Relaxed structures from a DFT study of interstitial H near the interface of SiO2 on Si(110)

They can include metastable forms and reference structures, such as a clean host or a free molecule. Learned potentials proposed many of the starting structures, and made any amorphous part.

A periodic cell (H7O73Si152, charge -1), relaxed in HSE06:
232
Lattice="10.8886 0 0 0 11.5491 0 -0.1241 0.8352 31.0585" pbc="T T T"
H 9.576 5.256 0.124
Si 8.278 5.97 0.471
Si 1.494 4.086 0.599
Si 1.534 0.304 0.673
Si 7.938 2.157 0.668
Si 2.833 6.035 0.725
Si 1.406 7.885 0.738
Si 2.913 2.21 0.83
Si 6.817 7.864 0.799
Si 2.732 9.837 0.776
Si 8.042 9.872 0.805
Si 6.651 0.198 0.854
Si 6.794 4.187 0.88
Si 0.012 0.283 2.522
Si 9.521 2.199 2.466
Si -0.006 4.149 2.493
Si 9.436 6.039 2.605
Si 10.845 7.923 2.616
Si 9.532 9.893 2.626
Si 4.103 6.041 2.71
Si 5.474 7.954 2.728
Si 4.057 9.843 2.721
Si 5.368 0.24 2.783
Si 4.114 2.225 2.817
Si 5.469 4.145 2.784
Si 1.33 0.271 4.509
Si 8.193 2.198 4.471
Si 1.304 4.121 4.487
Si 1.318 7.965 4.548
Si 6.834 0.268 4.597
Si 2.664 2.208 4.627
Si 6.854 4.133 4.64
Si 2.672 6.041 4.562
Si 8.204 6.055 4.603
Si 6.833 7.966 4.625
Si 2.674 9.881 4.596
Si 8.187 9.893 4.57
Si 9.521 2.193 6.426
Si -0.019 4.125 6.444
Si -0.01 0.271 6.454
Si 5.437 0.275 6.494
Si 4.067 2.197 6.511
Si 5.436 4.117 6.508
Si 4.067 6.042 6.468
Si 9.521 6.05 6.522
Si -0.012 7.968 6.493
Si 5.427 7.973 6.505
Si 4.067 9.9 6.496
Si 9.525 9.895 6.495
Si 1.351 0.273 8.385
Si 6.789 0.274 8.41
Si 2.709 2.198 8.419
Si 8.15 2.198 8.354
Si 1.35 4.122 8.368
Si 6.789 4.121 8.422
Si 2.714 6.046 8.391
Si 8.143 6.05 8.418
Si 1.36 7.974 8.404
Si 6.782 7.973 8.428
Si 2.714 9.901 8.421
Si 8.146 9.896 8.402
Si 4.064 2.197 10.336
Si 9.511 2.199 10.274
Si -0.021 4.129 10.285
Si 5.424 4.123 10.334
Si 4.069 6.051 10.314
Si 9.51 6.055 10.318
Si -0.009 7.974 10.325
Si 4.067 9.899 10.348
Si 9.515 9.894 10.313
Si -0.02 11.821 10.302
Si 5.426 11.823 10.327
Si 5.428 7.977 10.352
Si 2.681 2.198 12.234
Si 8.143 2.197 12.19
Si 1.336 4.134 12.208
Si 6.791 4.128 12.242
Si 2.703 6.055 12.225
Si 8.149 6.056 12.229
Si 8.161 9.897 12.235
Si 1.333 11.815 12.232
Si 6.794 11.812 12.232
Si 1.342 7.979 12.259
Si 6.789 7.985 12.278
Si 2.703 9.902 12.271
Si 4.07 2.184 14.121
Si 9.524 2.195 14.082
Si -0.026 4.127 14.123
Si 5.408 4.115 14.147
Si 4.083 6.073 14.128
Si 9.503 6.064 14.137
Si 5.42 11.824 14.14
Si -0.018 7.979 14.19
Si 5.418 7.998 14.204
Si 4.039 9.906 14.219
Si 9.5 9.892 14.168
Si -0.023 11.817 14.154
Si 1.459 4.107 15.948
Si 8.211 2.203 16.004
Si 6.787 4.096 16.042
Si 2.709 6.069 16.017
Si 8.067 6.057 15.99
Si 8.075 9.909 16.046
Si 6.785 11.859 16.044
Si 2.77 2.166 16.057
Si 1.322 11.852 16.09
Si 1.296 7.972 16.154
Si 6.7 7.994 16.187
Si 2.663 9.904 16.163
Si 0.172 4.197 17.845
Si 9.494 5.936 17.804
Si 9.636 2.331 17.895
Si 4.025 5.983 17.949
Si 9.408 9.972 17.949
Si 4.121 2.188 17.994
Si 5.457 4.113 17.991
Si 10.665 7.966 17.994
Si -0.05 11.825 18.019
Si 5.456 11.806 17.981
Si 5.259 7.951 18.137
Si 3.978 9.993 18.143
O 8.576 2.75 19.087
O 8.595 5.5 19.124
H 3.225 2.196 19.187
O 0.992 4.341 19.283
O 3.095 5.927 19.3
O 8.532 10.114 19.344
O 6.421 11.716 19.31
O 6.369 4.132 19.372
O 0.853 11.623 19.38
O 3.126 10.319 19.531
O 6.045 7.686 19.575
Si 7.953 4.121 19.685
Si 1.897 5.334 20.194
Si 7.418 10.859 20.241
Si 0.28 7.932 20.272
Si 1.758 10.678 20.337
O 1.064 9.275 20.718
O 1.037 6.577 20.758
H 9.853 7.962 20.934
Si 6.083 8.197 21.1
O 6.636 9.714 21.069
O 8.301 4.064 21.235
O 8.062 11.898 21.295
O 2.483 4.529 21.449
O 1.918 11.466 21.726
O 4.618 8.228 21.798
O 6.982 7.21 22.03
O 3.037 2.11 22.328
O 4.926 3.953 22.335
Si 3.33 3.685 22.506
Si 8.719 4.581 22.685
O 9.182 6.141 22.696
Si 7.676 0.819 22.794
O 6.575 1.991 22.807
Si 2.046 0.986 22.929
O 9.943 3.71 23.244
Si 8.115 7.259 23.202
O 0.67 1.679 23.423
Si 6.062 3.41 23.368
Si 4.442 8.342 23.407
O 8.425 8.851 23.397
O 7.348 4.375 23.538
O 7.006 11.131 23.548
O 9.002 1.27 23.566
O 3.243 9.33 23.785
Si 10.179 2.285 23.978
O 2.92 4.04 24.037
O 4.051 6.88 23.998
O 5.845 8.875 24.028
Si 7.243 9.681 24.178
O 2.678 11.808 24.229
O 0.814 10.089 24.621
O 7.855 6.802 24.739
O 5.333 3.305 24.815
H 0.394 9.24 24.752
Si 2.408 10.305 24.772
Si 3.877 3.804 25.334
Si 3.538 6.705 25.531
O 10.089 2.531 25.58
O 1.931 6.936 25.637
O 7.628 9.906 25.725
Si 8.756 6.464 26.044
O 10.231 7.173 25.986
O 9.066 4.88 26.122
O 3.955 5.241 26.075
H 6.679 12.221 26.246
O 3.262 2.673 26.287
O 2.894 10.091 26.302
O 4.282 7.862 26.354
Si 9.455 3.445 26.763
Si 0.765 7.036 26.757
Si 6.804 10.859 26.767
O 5.356 10.216 26.965
Si 4.066 9.287 27.086
O 7.902 7.028 27.272
O 8.126 2.825 27.452
O 1.406 1.299 27.616
Si 2.673 2.287 27.733
O 0.852 5.778 27.728
O 1.027 8.314 27.692
O 10.498 3.586 27.99
O 7.535 10.877 28.199
O 9.908 12.028 28.398
O 2.198 3.651 28.458
O 9.729 9.436 28.512
O 3.785 1.523 28.623
Si 0.809 4.455 28.629
O 3.84 8.923 28.644
O 7.432 4.992 28.746
Si 7.24 6.587 28.676
O 5.667 6.99 28.719
Si 7.464 3.397 28.825
Si 0.584 12.115 28.797
O 5.934 2.905 28.911
Si 0.392 9.182 28.886
Si 8.963 10.805 28.906
O 1.155 10.608 28.95
Si 4.692 7.926 29.617
Si 4.811 2.101 29.732
O 8 7.296 29.884
O 8.311 2.923 30.129
O 0.736 1.316 30.221
O 0.603 4.805 30.184
O 0.501 8.513 30.345
O 3.643 6.994 30.422
O 8.84 10.884 30.502
O 5.523 0.93 30.581
O 5.565 8.813 30.634
O 3.969 3.055 30.725
H 3.54 10.645 30.684
H 5.665 5.04 30.839

A periodic cell (H7O73Si152, net moment 1 μB), relaxed in HSE06:
232
Lattice="10.8886 0 0 0 11.5491 0 -0.1241 0.8352 31.0585" pbc="T T T"
H 9.496 4.643 0.049
Si 8.421 5.596 0.473
Si 1.517 0.309 0.648
Si 1.519 4.083 0.568
Si 7.924 2.109 0.671
Si 2.845 6.036 0.708
Si 1.432 7.895 0.698
Si 2.733 9.855 0.742
Si 6.629 0.159 0.841
Si 2.914 2.194 0.811
Si 8.087 9.877 0.796
Si 6.682 4.091 0.884
Si 6.723 7.97 0.852
Si 0.012 0.301 2.51
Si 9.504 2.208 2.464
Si 0.019 4.134 2.468
Si 9.513 6.077 2.535
Si 0.002 7.972 2.581
Si 9.54 9.911 2.63
Si 4.067 6.03 2.715
Si 4.008 9.861 2.717
Si 5.356 0.227 2.776
Si 4.081 2.199 2.814
Si 5.415 4.125 2.809
Si 5.401 7.962 2.77
Si 1.303 0.274 4.514
Si 8.187 2.194 4.47
Si 1.294 4.114 4.488
Si 8.182 6.056 4.507
Si 6.824 0.267 4.589
Si 2.648 2.197 4.63
Si 6.844 4.124 4.624
Si 2.653 6.037 4.572
Si 1.306 7.962 4.553
Si 6.822 7.974 4.613
Si 2.647 9.888 4.6
Si 8.182 9.897 4.565
Si 9.505 2.193 6.43
Si 10.854 4.123 6.436
Si 5.428 0.275 6.488
Si 10.861 0.272 6.459
Si 4.062 2.199 6.505
Si 5.433 4.122 6.503
Si 4.06 6.042 6.468
Si 9.504 6.049 6.454
Si 5.419 7.973 6.5
Si 10.858 7.968 6.486
Si 4.058 9.901 6.489
Si 9.511 9.895 6.496
Si 1.345 0.274 8.382
Si 6.778 0.274 8.408
Si 2.702 2.201 8.413
Si 8.138 2.198 8.358
Si 1.339 4.124 8.36
Si 6.779 4.123 8.418
Si 2.705 6.047 8.391
Si 8.133 6.051 8.373
Si 1.349 7.972 8.397
Si 6.772 7.973 8.423
Si 2.706 9.9 8.415
Si 8.134 9.897 8.403
Si 4.056 2.2 10.331
Si 9.505 2.199 10.275
Si -0.029 4.13 10.279
Si 5.417 4.126 10.332
Si 4.061 6.052 10.315
Si 9.503 6.056 10.285
Si -0.016 7.975 10.318
Si 4.059 9.899 10.344
Si 9.51 9.896 10.31
Si -0.025 11.822 10.3
Si 5.416 11.824 10.325
Si 5.42 7.977 10.35
Si 2.676 2.201 12.231
Si 8.139 2.199 12.194
Si 1.33 4.136 12.204
Si 6.787 4.13 12.238
Si 2.696 6.057 12.226
Si 8.144 6.059 12.205
Si 8.157 9.899 12.232
Si 1.329 11.817 12.231
Si 6.789 11.814 12.23
Si 1.336 7.981 12.255
Si 6.786 7.988 12.274
Si 2.697 9.903 12.269
Si 4.068 2.187 14.118
Si 9.521 2.197 14.088
Si -0.029 4.13 14.121
Si 5.407 4.119 14.144
Si 4.082 6.076 14.127
Si 9.5 6.067 14.118
Si 5.416 11.826 14.14
Si -0.021 7.982 14.186
Si 5.415 8.001 14.205
Si 4.036 9.909 14.218
Si 9.497 9.895 14.166
Si -0.026 11.82 14.156
Si 1.461 4.112 15.944
Si 8.207 2.206 16.013
Si 6.785 4.101 16.041
Si 2.712 6.074 16.019
Si 8.066 6.062 15.975
Si 8.073 9.913 16.044
Si 6.781 11.861 16.047
Si 2.77 2.17 16.056
Si 1.297 7.975 16.15
Si 1.323 11.855 16.092
Si 6.699 7.997 16.189
Si 2.664 9.906 16.165
Si 0.171 4.203 17.839
Si 9.496 5.946 17.789
Si 9.634 2.34 17.907
Si 9.412 9.976 17.946
Si 4.123 2.19 17.994
Si 5.459 4.115 17.993
Si 4.029 5.987 17.954
Si 10.669 7.972 17.991
Si -0.051 11.833 18.023
Si 5.454 11.804 17.989
Si 5.268 7.95 18.153
Si 3.978 9.99 18.152
O 8.594 2.768 19.113
O 8.587 5.518 19.103
H 3.22 2.202 19.182
O 0.988 4.35 19.277
O 3.095 5.93 19.303
O 8.535 10.114 19.34
O 6.421 11.71 19.317
O 6.374 4.134 19.372
O 0.852 11.628 19.384
O 3.119 10.315 19.535
O 6.059 7.684 19.591
Si 7.958 4.144 19.688
Si 1.895 5.337 20.192
Si 7.427 10.858 20.243
Si 0.277 7.934 20.273
Si 1.753 10.681 20.342
O 1.052 9.282 20.726
O 1.038 6.581 20.76
H 9.847 7.952 20.93
Si 6.096 8.2 21.116
O 6.661 9.712 21.085
O 8.302 4.131 21.24
O 8.076 11.9 21.293
O 2.478 4.521 21.443
O 1.917 11.473 21.73
O 4.622 8.248 21.797
O 6.969 7.22 22.083
O 3.053 2.11 22.347
O 4.928 3.968 22.331
Si 3.333 3.691 22.501
Si 8.718 4.61 22.702
Si 7.688 0.838 22.784
O 6.596 2.018 22.782
O 9.175 6.17 22.774
Si 2.05 0.99 22.934
O 9.943 3.728 23.244
Si 8.093 7.277 23.265
O 0.681 1.698 23.431
Si 6.067 3.424 23.358
Si 4.441 8.357 23.402
O 8.411 8.868 23.438
O 9.012 1.284 23.564
O 7.346 4.396 23.554
O 7.006 11.166 23.556
O 3.213 9.311 23.78
Si 10.185 2.302 23.972
O 2.925 4.06 24.032
O 4.091 6.888 24.002
O 5.822 8.923 24.043
Si 7.227 9.719 24.189
O 2.669 11.8 24.237
H 0.393 9.215 24.627
O 0.796 10.082 24.642
O 5.336 3.299 24.805
O 7.835 6.846 24.823
Si 2.391 10.295 24.767
Si 3.885 3.809 25.32
Si 3.572 6.708 25.528
O 10.088 2.552 25.578
O 1.967 6.956 25.626
O 7.605 9.942 25.742
O 10.262 7.182 25.97
O 3.974 5.241 26.077
Si 8.785 6.494 26.087
O 9.065 4.905 26.154
H 6.657 0.708 26.288
O 3.263 2.677 26.272
O 2.888 10.071 26.297
O 4.315 7.853 26.374
Si 0.796 7.042 26.735
Si 9.464 3.461 26.762
Si 6.783 10.887 26.784
O 5.339 10.24 26.996
Si 4.067 9.285 27.08
O 8.043 7.055 27.404
O 8.132 2.848 27.462
O 1.416 1.292 27.605
Si 2.684 2.28 27.713
O 0.884 5.768 27.691
O 1.042 8.304 27.699
O 10.509 3.587 27.993
O 7.523 10.881 28.218
O 9.907 12.024 28.377
O 2.214 3.636 28.461
O 9.723 9.427 28.501
O 3.802 1.518 28.6
Si 0.832 4.456 28.603
O 3.845 8.91 28.645
Si 7.479 3.397 28.839
O 7.476 5.003 28.834
Si 7.324 6.598 28.768
O 5.769 7.045 28.774
Si 0.582 12.115 28.777
O 5.943 2.927 28.919
Si 0.389 9.178 28.871
Si 8.965 10.803 28.886
O 1.147 10.606 28.952
Si 4.711 7.94 29.615
Si 4.822 2.09 29.711
O 8.31 2.89 30.142
O 8.05 7.242 30.079
O 0.716 1.32 30.204
O 0.63 4.833 30.157
O 0.487 8.505 30.334
O 3.697 6.984 30.432
O 5.539 0.906 30.546
O 8.861 10.869 30.491
O 5.565 8.854 30.639
O 3.986 3.026 30.727
H 3.562 10.682 30.667
H 5.609 5.035 30.807

A periodic cell (H6O73Si152), relaxed in r2SCAN:
231
Lattice="10.8886 0 0 0 11.5491 0 -0.1241 0.8352 31.0585" pbc="T T T"
Si 1.524 4.097 0.533
Si 1.506 0.316 0.615
Si 7.928 2.155 0.632
Si 7.962 6.08 0.641
Si 2.868 6.045 0.686
Si 1.441 7.898 0.667
Si 2.728 9.868 0.706
Si 6.63 0.206 0.837
Si 2.908 2.201 0.77
Si 8.074 9.925 0.808
Si 6.675 4.13 0.851
Si 6.691 8.034 0.86
Si 9.505 2.197 2.436
Si 0.032 4.113 2.433
Si 0.016 0.295 2.493
Si 9.523 6.038 2.45
Si -0.002 7.956 2.547
Si 9.545 9.906 2.623
Si 4.073 6.039 2.703
Si 3.995 9.882 2.695
Si 5.348 0.247 2.767
Si 4.054 2.205 2.792
Si 5.403 4.117 2.785
Si 5.385 7.992 2.777
Si 1.296 0.279 4.507
Si 8.187 2.192 4.452
Si 1.289 4.123 4.474
Si 8.191 6.039 4.458
Si 1.299 7.961 4.53
Si 6.819 0.268 4.579
Si 2.638 2.203 4.62
Si 6.838 4.118 4.6
Si 2.655 6.041 4.56
Si 6.831 7.967 4.601
Si 2.638 9.894 4.582
Si 8.183 9.897 4.558
Si 9.5 2.192 6.421
Si 10.85 4.122 6.426
Si 9.497 6.047 6.429
Si 5.425 0.273 6.481
Si 10.857 0.271 6.456
Si 4.058 2.199 6.495
Si 5.434 4.119 6.491
Si 4.059 6.039 6.462
Si 5.426 7.966 6.493
Si 10.857 7.964 6.472
Si 4.056 9.894 6.472
Si 9.508 9.893 6.492
Si 1.345 0.269 8.379
Si 6.773 0.269 8.406
Si 2.702 2.197 8.41
Si 8.136 2.194 8.355
Si 1.337 4.12 8.356
Si 6.777 4.119 8.413
Si 2.705 6.041 8.388
Si 8.133 6.047 8.361
Si 1.346 7.966 8.39
Si 6.77 7.969 8.423
Si 2.707 9.892 8.407
Si 8.133 9.893 8.403
Si 4.055 2.194 10.334
Si 9.503 2.191 10.277
Si -0.029 4.122 10.281
Si 5.418 4.119 10.334
Si 4.059 6.045 10.318
Si 9.501 6.049 10.281
Si -0.016 7.968 10.319
Si 4.056 9.892 10.345
Si 9.509 9.889 10.314
Si -0.022 11.816 10.304
Si 5.415 11.817 10.329
Si 5.419 7.97 10.354
Si 2.679 2.193 12.241
Si 8.142 2.189 12.203
Si 1.328 4.127 12.211
Si 6.787 4.121 12.246
Si 2.697 6.048 12.235
Si 8.146 6.05 12.21
Si 8.158 9.891 12.24
Si 1.328 11.81 12.242
Si 6.788 11.806 12.239
Si 1.334 7.971 12.262
Si 6.785 7.979 12.28
Si 2.697 9.895 12.277
Si 4.068 2.178 14.136
Si 9.518 2.186 14.107
Si -0.028 4.118 14.135
Si 4.082 6.063 14.14
Si 9.499 6.055 14.13
Si 5.412 4.108 14.161
Si -0.021 7.971 14.199
Si 5.416 7.989 14.215
Si 4.037 9.899 14.23
Si 9.498 9.886 14.178
Si -0.023 11.81 14.174
Si 5.418 11.816 14.155
Si 8.206 2.193 16.039
Si 1.457 4.101 15.967
Si 8.072 6.047 15.997
Si 2.716 6.06 16.037
Si 2.771 2.159 16.079
Si 6.782 4.089 16.07
Si 8.077 9.901 16.062
Si 1.323 11.843 16.117
Si 6.778 11.847 16.07
Si 1.303 7.963 16.165
Si 6.704 7.984 16.198
Si 2.672 9.894 16.187
Si 9.501 5.935 17.818
Si 9.63 2.325 17.94
Si 0.172 4.187 17.868
Si 4.117 2.177 18.027
Si 5.453 4.106 18.028
Si 4.028 5.98 17.977
Si 10.684 7.958 18.014
Si 9.417 9.956 17.963
Si 5.453 11.791 18.019
Si -0.052 11.817 18.052
Si 5.286 7.933 18.166
Si 3.986 9.966 18.18
O 8.584 2.759 19.146
O 8.588 5.515 19.136
H 3.209 2.185 19.214
O 0.996 4.33 19.306
O 3.086 5.945 19.327
O 6.434 11.707 19.342
O 6.367 4.133 19.411
O 8.535 10.079 19.358
O 0.851 11.6 19.417
O 6.102 7.659 19.592
O 3.113 10.264 19.565
Si 7.954 4.14 19.723
Si 1.9 5.324 20.221
Si 0.272 7.911 20.301
Si 7.436 10.839 20.263
Si 1.753 10.65 20.374
O 1.029 6.557 20.802
O 1.031 9.264 20.793
H 9.829 7.923 20.938
Si 6.118 8.173 21.121
O 6.66 9.698 21.107
O 8.299 4.129 21.276
O 8.105 11.875 21.308
O 2.504 4.503 21.461
O 4.636 8.202 21.787
O 1.935 11.448 21.76
O 6.998 7.197 22.089
O 3.106 2.091 22.368
O 4.963 3.972 22.359
Si 3.368 3.682 22.524
Si 8.742 4.599 22.736
Si 7.716 0.825 22.798
O 6.629 2.011 22.788
O 9.204 6.158 22.814
Si 2.097 0.977 22.955
O 9.98 3.711 23.245
Si 8.112 7.267 23.284
O 0.723 1.682 23.444
Si 6.097 3.41 23.387
Si 4.458 8.327 23.394
O 8.431 8.864 23.444
O 9.053 1.26 23.568
O 7.38 4.374 23.607
O 7.028 11.16 23.578
O 3.222 9.283 23.754
H 0.398 9.59 23.946
Si 10.223 2.287 23.978
O 4.131 6.855 24.003
O 5.834 8.914 24.033
O 2.946 4.044 24.055
Si 7.24 9.705 24.203
O 2.697 11.762 24.253
O 0.817 9.915 24.745
O 5.352 3.26 24.828
O 7.82 6.847 24.84
Si 2.401 10.248 24.767
Si 3.906 3.79 25.347
Si 3.612 6.688 25.536
O 10.131 2.531 25.583
O 2.011 6.937 25.62
O 7.606 9.914 25.762
O 10.28 7.135 25.915
O 9.049 4.87 26.123
O 4.018 5.224 26.099
Si 8.804 6.47 26.078
O 3.266 2.673 26.305
O 2.876 10.036 26.301
H 6.693 12.248 26.288
O 4.364 7.841 26.37
Si 9.463 3.437 26.748
Si 0.807 7.042 26.692
Si 6.783 10.878 26.791
O 5.32 10.261 26.976
Si 4.074 9.27 27.074
O 8.133 2.785 27.417
O 8.125 7.034 27.429
O 1.37 1.303 27.576
Si 2.648 2.274 27.731
O 0.889 5.763 27.661
O 1.03 8.302 27.668
O 10.477 3.594 28.003
O 7.487 10.858 28.245
O 9.868 12.017 28.355
O 2.179 3.626 28.497
O 9.698 9.412 28.503
O 3.734 1.474 28.631
Si 0.802 4.472 28.6
O 3.852 8.889 28.634
O 7.375 4.943 28.714
Si 7.45 3.345 28.777
Si 7.411 6.543 28.785
Si 0.376 9.169 28.842
Si 0.546 12.114 28.752
O 5.927 2.828 28.856
O 5.901 7.132 28.866
O 1.123 10.608 28.92
Si 8.943 10.791 28.892
Si 4.756 7.986 29.636
Si 4.802 2.046 29.699
O 8.301 2.904 30.099
O 8.29 6.979 30.09
O 0.678 1.326 30.179
O 0.566 4.875 30.151
O 0.496 8.493 30.305
O 3.762 6.987 30.438
O 8.863 10.872 30.5
O 5.525 0.881 30.555
O 5.514 8.989 30.65
H 3.547 10.704 30.623
O 4.008 3.029 30.71
H 5.59 5.026 30.779
